Cubic V6PtCd from first principles

This crystal was built from V6PtIn (Pm-3; itself a constructed crystal) by replacing In by Cd.

The geometry is from r2SCAN (our DFT code, 500 eV cutoff) under symmetry constraints. Single-point runs followed with the hybrid HSE06 (our DFT code). Values from PBEsol (our DFT code) and the machine-learned potential MACE-MPA-0 follow a separate relaxation.

Computing times, on virtual CPUs of a shared Intel Xeon server
Method | k-points | One run
r2SCAN (our DFT code) | 7×7×7 | 51 s on 1 CPU
PBEsol (our DFT code) | 7×7×7 | 28 s on 1 CPU
MS-PBEl (VASP) | 7×7×7 | not given
r2SCAN+D3(BJ) (our DFT code) | 7×7×7 | 26 s on 1 CPU
HSE06 (our DFT code) | 6×6×6 | 76 s on 4 CPUs
MACE-MPA-0 | n/a | 1.3 s on 1 CPU
One run is the wall time to compute the 8-atom cell from scratch, at fixed geometry with those k-points, plus any analysis of its bands, orbitals and charges, which differs between methods.

HSE06 tends to make a metal's bands too wide and its moments too large, so a GGA is often nearer to measurement. The density of states is a broadened average over interpolated bands, and can be 20% or more from the value at the Fermi level itself. A review of the runs doubts the density of states from r2SCAN (our DFT code), r2SCAN+D3(BJ) (our DFT code) and MS-PBEl (VASP), as the average over energy may be far from the value at the Fermi level itself, and can even change the other way.

data_V6PtCd
_symmetry_space_group_name_H-M 'Pm-3'
_symmetry_Int_Tables_number 200
_cell_length_a 4.841
_cell_length_b 4.841
_cell_length_c 4.841
_cell_angle_alpha 90
_cell_angle_beta 90
_cell_angle_gamma 90
loop_
_atom_site_label
_atom_site_fract_x
_atom_site_fract_y
_atom_site_fract_z
V1 0 0.5 0.2412
Cd1 0.5 0.5 0.5
Pt1 0 0 0

Property | r2SCAN | HSE06 | PBEsol | MACE-MPA-0
Formation energy (eV/atom) | −0.096 | n/a | −0.092 | −0.025
Volume per atom (Å³) | 14.18 | n/a | 13.90 | 14.59
Bulk modulus (GPa) | n/a | n/a | 202 | 154
Density of states at E_F (states/eV per atom) | 1.26 | 0.82 | 1.40 | n/a
Shear modulus (GPa) | n/a | n/a | 88 | 51
Debye temperature from elasticity (K) | n/a | n/a | 430 | 330
Highest phonon at Γ (cm⁻¹) | n/a | n/a | 309 | 217

It has no band gap in r2SCAN, and the states at the Fermi level are mainly V d. It has none in HSE06 either.

At 0 K, r2SCAN finds no imaginary vibration in a supercell of 216 atoms.